Relaxed structures: In0.5625Al0.4375As0.625P0.375/AlAs0.375Sb0.625 on In0.4375Al0.5625As(110)

Each layer is strained to the substrate's lattice, and an alloy is one quasirandom cell.

Bulk In0.5625Al0.4375As0.625P0.375, strained in its (110) plane (7 Al, 10 As, 9 In and 6 P atoms), relaxed in r2SCAN+rVV10:
32
Lattice="8.2731 0 0 0 11.7 0 0 0 8.1901" pbc="T T T"
As 6.111 4.514 1.004
P 2.183 10.152 1.014
In 0.033 11.605 1.024
Al 4.103 11.6 1.011
P 2.178 4.398 1.118
In 0.085 5.863 1.056
Al 4.058 5.864 1.051
P 6.091 10.263 1.119
As 4.009 1.415 2.952
Al 2.122 2.973 3.007
As 0.005 7.55 3.038
Al 6.148 8.805 3.001
As 0.121 1.559 3.054
In 6.153 2.923 3.057
As 4.118 7.342 3.057
Al 2.115 8.833 3.053
As 2.179 4.369 5.031
As 6.2 10.177 5.023
As 6.101 4.482 5.145
In 0.036 5.911 5.084
Al 4.102 5.901 5.095
P 2.09 10.063 5.127
In 0.088 11.654 5.123
In 4.064 11.658 5.127
P 0.016 1.437 7.183
In 6.16 2.843 7.19
In 2.116 2.892 7.231
As 3.997 7.231 7.179
As 0.117 7.436 7.19
Al 2.118 8.821 7.182
In 6.14 8.763 7.23
P 4.121 1.304 7.283

Bulk AlAs0.375Sb0.625, strained in its (110) plane (AlAs0.375Sb0.625), relaxed in r2SCAN+rVV10:
{"group": "Pm", "cell": {"a": 8.577, "b": 8.273, "c": 11.7, "beta": 90.0}, "sites": [["Al", "1a", 0.125, 0, 0.7351], ["Al", "1a", 0.1403, 0, 0.2388], ["Al", "1a", 0.6111, 0, 0.2428], ["Al", "1a", 0.6231, 0, 0.749], ["Al", "1b", 0.1252, 0.5, 0.2485], ["Al", "1b", 0.1398, 0.5, 0.7434], ["Al", "1b", 0.6123, 0.5, 0.7572], ["Al", "1b", 0.6249, 0.5, 0.2532], ["Al", "2c", 0.3771, 0.2491, 0.5161], ["Al", "2c", 0.3877, 0.2364, 0.9953], ["Al", "2c", 0.8606, 0.249, 0.9857], ["Al", "2c", 0.8738, 0.2347, 0.5067], ["As", "1a", 0.3785, 0, 0.6321], ["As", "1a", 0.3797, 0, 0.1203], ["As", "1a", 0.8704, 0, 0.6332], ["As", "1b", 0.3808, 0.5, 0.631], ["As", "2c", 0.6197, 0.246, 0.8698], ["Sb", "1a", 0.8719, 0, 0.1224], ["Sb", "1b", 0.3789, 0.5, 0.121], ["Sb", "1b", 0.8709, 0.5, 0.121], ["Sb", "1b", 0.8717, 0.5, 0.6312], ["Sb", "2c", 0.1283, 0.2459, 0.8731], ["Sb", "2c", 0.1297, 0.2452, 0.3812], ["Sb", "2c", 0.621, 0.2449, 0.3819]]}

A superlattice of the two layers (46 Al, 32 As, 18 In, 12 P and 20 Sb atoms), relaxed in r2SCAN:
128
Lattice="8.2731 0 0 0 11.7 0 0 0 33.5333" pbc="T T T"
As 6.11 4.443 0.885
P 2.172 4.344 1.024
In 0.076 5.819 1.017
P 2.166 10.11 1.043
In 0.016 11.544 1.034
Al 4.065 5.792 1.106
P 6.098 10.152 1.07
Al 4.109 11.505 1.051
Al 2.117 2.898 2.924
As 4.013 1.346 2.954
In 6.156 2.854 2.958
As 0.006 7.465 3.03
Al 6.153 8.717 2.976
Al 2.109 8.752 3.048
As 0.117 1.492 3.059
As 4.118 7.272 3.087
As 2.181 4.286 4.972
As 6.198 10.107 4.99
As 6.097 4.398 5.075
In 0.036 5.823 5.072
Al 4.1 5.82 5.097
P 2.086 9.994 5.113
In 0.085 11.587 5.129
In 4.064 11.59 5.132
In 6.16 2.781 7.146
P 0.014 1.37 7.189
In 2.114 2.826 7.193
As 3.993 7.154 7.173
As 0.117 7.349 7.183
Al 2.112 8.745 7.162
In 6.142 8.686 7.197
P 4.121 1.242 7.282
As 6.107 4.431 9.173
Al 4.056 5.786 9.23
P 2.179 10.089 9.172
In 0.029 11.548 9.231
Al 4.102 11.534 9.199
P 2.175 4.316 9.289
In 0.08 5.787 9.255
P 6.09 10.196 9.273
As 4.005 1.32 11.168
In 6.145 2.841 11.234
Al 2.122 2.889 11.183
As 4.119 7.283 11.218
As 0.002 7.491 11.232
Al 6.146 8.75 11.155
Al 2.113 8.77 11.196
As 0.118 1.478 11.29
As 2.175 4.326 13.175
Al 4.103 5.841 13.246
As 6.201 10.103 13.189
As 6.103 4.432 13.302
In 0.034 5.847 13.278
P 2.077 9.989 13.268
In 0.083 11.58 13.384
In 4.061 11.581 13.378
As 4.005 7.174 15.318
Al 2.086 8.708 15.269
P 0.024 1.399 15.44
In 6.192 2.819 15.357
In 2.082 2.896 15.391
In 6.184 8.658 15.369
P 4.113 1.374 15.45
As 0.13 7.259 15.473
Al 4.001 5.847 17.388
Sb 2.076 10.3 17.442
Al 0.035 0.245 17.499
Al 4.108 0.243 17.519
Al 0.144 5.846 17.454
Sb 6.204 10.396 17.546
As 2.075 4.363 17.593
Sb 6.207 4.426 17.605
As 0.041 1.576 19.612
As 4.1 1.581 19.622
Sb 0.049 7.308 19.63
Sb 4.091 7.305 19.583
Al 6.205 8.813 19.631
Al 2.071 3.003 19.682
Al 2.071 8.947 19.721
Al 6.207 2.9 19.767
Al 0.111 0.122 21.616
Al 4.03 0.123 21.622
As 6.205 4.385 21.737
Al 0.006 5.736 21.727
Al 4.133 5.741 21.703
Sb 6.206 10.349 21.746
As 2.072 10.366 21.714
As 2.071 4.383 21.755
Sb 0.036 1.549 23.848
Al 6.204 3.067 23.795
Sb 0.041 7.318 23.845
Sb 4.099 7.311 23.84
Al 2.073 8.98 23.772
Sb 4.104 1.543 23.858
Al 2.073 3.162 23.914
Al 6.204 8.864 23.927
Al 0.132 5.843 26.028
Al 4.01 5.849 26.045
Al 0.013 0.226 26.141
As 2.072 4.365 26.089
Sb 6.206 4.396 26.08
Sb 2.07 10.321 26.095
Sb 6.207 10.343 26.119
Al 4.126 0.225 26.155
As 0.035 1.592 28.194
As 4.103 1.604 28.202
Al 2.067 3.012 28.208
Sb 0.052 7.283 28.203
Sb 4.092 7.298 28.227
Al 6.213 8.794 28.24
Al 6.208 2.914 28.294
Al 2.066 8.929 28.359
Al 0.109 0.131 30.178
Al 4.032 0.133 30.175
As 2.076 4.35 30.333
As 6.197 4.357 30.306
Al 0.005 5.715 30.296
Al 4.132 5.723 30.318
As 2.076 10.374 30.348
Sb 6.2 10.356 30.346
Sb 0.02 7.426 32.309
Sb 0.025 1.571 32.381
Al 6.159 3.066 32.4
Al 2.107 8.999 32.448
Sb 4.115 1.434 32.466
Al 2.12 3.121 32.507
Sb 4.096 7.289 32.454
Al 6.152 8.909 32.58
